Relaxed surfaces of NbTi3N4 (Pm-3m)

Miller indices refer to the conventional cell with roughly a = 4.3 Å. A slab's termination, or an adsorbate's site, needn't be the most stable one. Unless it was free, the lattice is the bulk crystal's, which may come from another functional.

A (100) slab (12 N, 3 Nb and 9 Ti atoms), relaxed in r2SCAN with the first 8 atoms held:
24
Lattice="4.2852 0 0 0 4.2852 0 0 0 25.4929" pbc="T T F"
Nb 0 0 11.675
N 2.143 0 11.675
N 0 2.143 11.675
Ti 2.143 2.143 11.675
N 0 0 13.818
Ti 2.143 0 13.818
Ti 0 2.143 13.818
N 2.143 2.143 13.818
N 2.143 0 7.306
N 0 2.143 7.306
Nb 0 0 7.511
Ti 2.143 2.143 7.537
N 0 0 9.525
Ti 2.143 0 9.531
Ti 0 2.143 9.531
N 2.143 2.143 9.539
Ti 2.143 2.143 15.928
Nb 0 0 15.995
N 2.143 0 15.964
N 0 2.143 15.964
Ti 2.143 0 17.98
Ti 0 2.143 17.98
N 2.143 2.143 18.102
N 0 0 18.219
